Relaxed surfaces of Co3InSn2 (P6/mmm)

Miller indices refer to the conventional cell with roughly a = 5.2 Å, c = 4.2 Å. A slab's termination, or an adsorbate's site, needn't be the most stable one. Unless it was free, the lattice is the bulk crystal's, which may come from another functional.

A (0001) slab (9 Co, 3 In and 6 Sn atoms, net moment 4.8 μB), relaxed in PBEsol with the first 6 atoms held:
18
Lattice="5.2505 0 0 -2.6252 4.547 0 0 0 24.7066" pbc="T T F"
In 0 0 11.317
Co 2.625 0 11.317
Co -1.313 2.274 11.317
Co 1.313 2.274 11.317
Sn 2.625 1.516 13.39
Sn 0 3.031 13.39
In 0 0 6.824
Co 2.625 0 7.174
Co -1.313 2.274 7.174
Co 1.313 2.274 7.174
Sn 2.625 1.516 9.262
Sn 0 3.031 9.262
In 0 0 15.52
Co 2.625 0 15.451
Co -1.313 2.274 15.451
Co 1.313 2.274 15.451
Sn 2.625 1.516 17.552
Sn 0 3.031 17.552

A (0001) slab (9 Co, 3 In and 6 Sn atoms, net moment 4.7 μB), relaxed in PBEsol:
18
Lattice="5.2505 0 0 -2.6252 4.547 0 0 0 26.7799" pbc="T T F"
Sn 2.625 1.516 7.292
In 0 0 8.985
Co -1.226 2.324 9.246
Co 1.226 2.324 9.246
Co 0 4.447 9.246
Sn 2.625 1.516 11.282
Sn 0 3.031 11.372
In 0 0 13.39
Co 2.625 0 13.39
Co -1.313 2.274 13.39
Co 1.313 2.274 13.39
Sn 2.625 1.516 15.408
Sn 0 3.031 15.498
Co 2.625 0.1 17.533
Co 1.399 2.223 17.533
Co 3.851 2.223 17.533
In 0 0 17.795
Sn 0 3.031 19.488

A (10-10) slab (18 Co, 6 In and 12 Sn atoms, net moment 4.9 μB), relaxed in PBEsol:
36
Lattice="5.2505 0 0 0 8.2933 0 0 0 27.9811" pbc="T T F"
In 0 0 7.074
Co 2.625 0 7.435
Sn 2.625 2.231 8.507
Sn 2.625 6.062 8.507
Co 1.313 0 9.348
Co 3.937 0 9.348
Co 1.416 4.147 9.654
Co 3.835 4.147 9.654
Sn 0 2.069 10.12
Sn 0 6.224 10.12
In 2.625 0 11.616
Co 0 0 11.665
Co 0 4.147 11.699
In 2.625 4.147 11.908
Sn 0 2.073 13.205
Sn 0 6.22 13.205
Co 1.359 0 13.891
Co 3.892 0 13.891
Co 1.267 4.147 14.09
Co 3.984 4.147 14.09
Sn 2.625 2.073 14.776
Sn 2.625 6.22 14.776
In 0 0 16.073
Co 2.625 0 16.282
Co 2.625 4.147 16.316
In 0 4.147 16.365
Sn 2.625 2.078 17.861
Sn 2.625 6.216 17.861
Co 1.21 0 18.327
Co 4.041 0 18.327
Co 1.312 4.147 18.633
Co 3.938 4.147 18.633
Sn 0 1.916 19.475
Sn 0 6.378 19.475
Co 0 4.147 20.546
In 2.625 4.147 20.908

A (20-21) slab (18 Co, 6 In and 12 Sn atoms, net moment 2.4 μB), relaxed in PBEsol:
36
Lattice="5.2505 0 0 2.6252 9.458 0 0 0 24.9722" pbc="T T F"
Sn 5.251 0.36 7.03
In 5.251 7.44 7.433
Sn 2.626 4.789 7.577
Co 2.626 7.374 7.608
Co 1.433 2.467 7.732
Co 3.819 2.467 7.733
Sn 5.251 4.115 9.096
Co 5.25 1.512 9.416
Co 3.93 6.256 9.384
Co 6.572 6.255 9.384
In 2.625 1.323 9.682
Sn 2.625 8.45 9.868
Sn 5.251 7.622 11.149
In 2.626 5.105 11.346
Co 5.251 5.097 11.455
Co 1.283 0.315 11.618
Co 3.967 0.315 11.618
Sn 5.25 2.532 11.776
Sn 2.625 1.817 13.196
Co 1.342 4.035 13.354
Co 3.909 4.035 13.354
Co 5.25 8.711 13.517
In 2.625 8.703 13.627
Sn 5.25 6.185 13.823
Sn 2.625 5.358 15.104
In 5.25 3.027 15.29
Co 2.625 2.838 15.556
Co 3.929 7.553 15.588
Co 6.571 7.552 15.588
Sn 2.625 0.234 15.876
Co 1.193 1.883 17.24
Co 4.057 1.883 17.24
Co 2.624 6.434 17.365
Sn 2.625 9.018 17.395
In 5.25 6.368 17.539
Sn 2.624 3.99 17.943

A (11-20) slab (24 Co, 8 In and 16 Sn atoms, net moment 13.5 μB), relaxed in PBEsol:
48
Lattice="8.2933 0 0 0 9.0941 0 0 0 24.841" pbc="T T F"
Co 4.147 2.247 7.612
Co 0 6.847 7.612
Sn 1.891 1.534 8.281
Sn 6.403 1.534 8.281
Sn 2.256 7.56 8.281
Sn 6.037 7.56 8.281
In 0 4.43 8.505
In 4.147 4.664 8.505
Co 4.147 0.133 8.566
Co 0 8.961 8.566
Co 0 2.201 9.776
Co 4.147 2.329 9.824
Co 0 6.765 9.824
Co 4.147 6.893 9.776
In 4.147 0.02 11.135
Sn 2.027 3.02 11.083
Sn 6.266 3.02 11.083
Co 4.147 4.517 11.126
Co 0 4.577 11.126
Sn 2.119 6.074 11.083
Sn 6.174 6.074 11.083
In 0 9.074 11.135
Co 4.147 2.301 12.389
Co 0 6.794 12.389
Co 0 2.246 12.452
Co 4.147 6.848 12.452
Co 0 0.03 13.715
In 0 4.527 13.706
In 4.147 4.567 13.706
Co 4.147 9.064 13.715
Sn 2.119 1.527 13.758
Sn 6.174 1.527 13.758
Sn 2.027 7.568 13.758
Sn 6.266 7.568 13.758
Co 0 2.218 15.017
Co 4.147 6.876 15.017
Co 4.147 2.346 15.065
Co 0 6.748 15.065
In 4.147 0.117 16.336
Co 0 4.414 16.275
Co 4.147 4.68 16.275
In 0 8.977 16.336
Sn 2.256 3.013 16.56
Sn 6.037 3.013 16.56
Sn 1.891 6.081 16.56
Sn 6.403 6.081 16.56
Co 0 2.3 17.229
Co 4.147 6.794 17.229

A (30-31) slab (48 Co, 16 In and 32 Sn atoms, net moment 15.4 μB), relaxed in PBEsol:
96
Lattice="5.2505 0 0 0 26.4897 0 0 0 25.7285" pbc="T T F"
In 0 26.419 6.991
Co 2.625 26.301 7.312
Sn 2.625 23.842 7.564
Sn 2.625 6.39 7.709
Sn 0 10.808 7.839
Sn 0 19.52 7.78
Co 1.218 8.551 8.081
Co 4.032 8.551 8.081
Co 1.421 21.669 8.161
Co 3.829 21.669 8.161
In 0 4.059 8.578
Co 2.625 4.115 8.645
In 2.625 17.249 8.615
Co 0 17.246 8.752
Sn 2.625 1.632 9.02
Sn 0 14.756 9.126
Sn 2.625 10.384 9.198
Sn 0 23.553 9.199
Co 1.324 25.744 9.151
Co 3.927 25.744 9.151
Co 1.208 12.488 9.394
Co 4.043 12.488 9.394
Co 2.625 7.854 9.932
Co 0 21.03 9.99
In 0 7.714 10.141
In 2.625 20.885 10.261
Sn 0 0.939 10.601
Co 1.328 3.14 10.698
Co 3.923 3.14 10.698
Sn 2.625 5.397 10.733
Sn 2.625 14.212 10.67
Co 1.305 16.386 10.75
Co 3.945 16.386 10.75
Sn 0 18.613 10.815
Co 0 24.946 11.341
In 2.625 24.942 11.268
Co 2.625 11.726 11.385
In 0 11.665 11.485
Sn 2.625 9.234 12.107
Sn 0 22.456 12.11
Sn 0 4.809 12.169
Co 1.319 7.02 12.196
Co 3.931 7.02 12.196
Sn 2.625 18.026 12.25
Co 1.271 20.22 12.324
Co 3.98 20.22 12.324
Co 0 2.346 12.817
In 2.625 2.342 12.842
In 0 15.57 12.887
Co 2.625 15.566 12.911
Co 1.354 24.182 13.405
Co 3.896 24.182 13.405
Co 1.306 10.892 13.533
Co 3.945 10.892 13.533
Sn 0 26.376 13.478
Sn 0 8.678 13.622
Sn 2.625 13.103 13.56
Sn 2.625 21.946 13.619
In 2.625 6.247 14.244
Co 0 6.186 14.343
Co 2.625 19.456 14.387
In 0 19.459 14.46
Sn 2.625 25.789 14.913
Co 1.32 1.526 14.978
Co 3.931 1.526 14.978
Sn 0 12.515 14.995
Co 1.298 14.772 15.03
Co 3.953 14.772 15.03
Sn 0 3.7 15.058
Sn 2.625 16.973 15.127
In 0 23.517 15.468
In 2.625 10.198 15.588
Co 2.625 23.371 15.739
Co 0 10.058 15.796
Co 1.418 5.424 16.335
Co 3.833 5.424 16.335
Sn 0 7.528 16.53
Sn 2.625 20.849 16.53
Sn 2.625 3.156 16.603
Co 1.301 18.657 16.577
Co 3.949 18.657 16.577
Sn 0 16.28 16.708
Co 2.625 0.666 16.977
In 0 0.663 17.113
Co 0 13.797 17.083
In 2.625 13.853 17.15
Co 1.407 9.361 17.647
Co 3.844 9.361 17.647
Co 1.204 22.733 17.568
Co 4.046 22.733 17.568
Sn 2.625 7.104 17.889
Sn 2.625 24.881 17.948
Sn 0 11.522 18.02
Sn 0 20.56 18.165
Co 0 18.101 18.417
In 2.625 17.983 18.737
